Relaxed point defects in Gd3Ga5O12 (Ia-3d)

Each is one defect in a periodic cell, named by the atoms that it adds and removes. Nearby atoms may have rearranged, and its site needn't be the most stable one. Unless it was free, the lattice is the bulk crystal's, which may come from another functional.

One interstitial Se atom (Ga20Gd12O48Se), relaxed in r2SCAN with the lattice free:
81
Lattice="6.2531 6.2274 -6.2771 6.2354 6.2321 6.2641 6.237 -6.229 6.2594" pbc="T T T"
O 7.52 3.674 -3.538
Gd 7.772 6.26 -3.106
O 9.687 4.976 -2.498
O 5.957 5.504 -1.752
Gd 6.296 3.112 -1.559
O 9.995 8.922 -1.366
O 8.674 2.812 -1.263
O 3.838 3.41 -1.19
O 8.134 6.602 -0.654
O 11.777 4.368 -0.373
Ga 9.339 1.542 -0.057
Gd 9.372 4.675 -0.007
Ga 6.277 6.229 0.034
Ga 12.484 6.185 -0.017
Ga 9.393 7.82 0.002
Gd 3.328 1.589 0.077
O 11.58 10.114 0.279
O 5.665 1.848 0.364
O 6.949 4.378 0.406
O 2.066 -0.277 0.555
O 8.131 0.308 0.692
O 10.644 6.612 0.66
O 9.995 2.734 1.23
Se 11.693 -0.623 1.266
Ga 6.285 3.123 1.572
Gd 12.485 3.167 1.58
Ga 12.498 9.125 1.597
O 5.868 -0.688 1.849
O 12.821 5.56 1.875
O 11.987 1.055 2.406
O 3.481 1.226 2.443
O 9.054 4.974 2.42
O 7.508 2.441 2.775
O 4.997 3.749 2.754
O 9.633 -1.236 2.945
O 11.241 8.617 2.851
Ga 7.853 6.239 2.996
Ga 4.662 -0.041 3.11
Gd 7.773 -0.026 3.122
Ga 3.116 3.084 3.093
Ga 9.358 3.112 3.13
Ga 14.055 6.221 3.103
Ga 15.598 9.334 3.114
Ga 9.35 -3.125 3.181
Gd 10.945 6.226 3.156
O 7.443 -2.496 3.454
O 13.785 2.479 3.481
O 11.219 3.781 3.489
Ga 10.832 0.052 3.561
O 15.227 4.915 3.684
O 8.991 7.462 3.797
O 9.58 1.315 3.952
O 6.642 5.534 4.251
O 5.859 0.626 4.375
O 12.906 6.884 4.39
Gd 6.199 2.982 4.649
Ga 6.177 -3.058 4.657
Ga 12.488 3.079 4.659
O 8.671 3.523 5.002
O 16.591 6.627 5.204
O 8.066 -0.422 5.606
O 10.724 5.875 5.551
O 6.935 -4.249 5.879
O 11.822 1.841 5.863
O 13.16 4.342 5.864
Ga 6.724 6.397 5.853
Gd 15.537 4.678 6.03
Ga 9.484 4.661 6.205
Ga 9.348 -1.579 6.253
Gd 9.311 1.566 6.292
Ga 12.543 6.21 6.251
O 6.951 1.766 6.602
O 10.597 -0.346 6.884
O 8.699 -2.781 7.515
O 14.99 2.825 7.514
O 10.05 3.463 7.495
Gd 12.489 3.12 7.796
O 12.839 0.698 8.099
O 8.99 1.242 8.697
Gd 10.876 -0.009 9.332
O 11.199 2.486 9.706
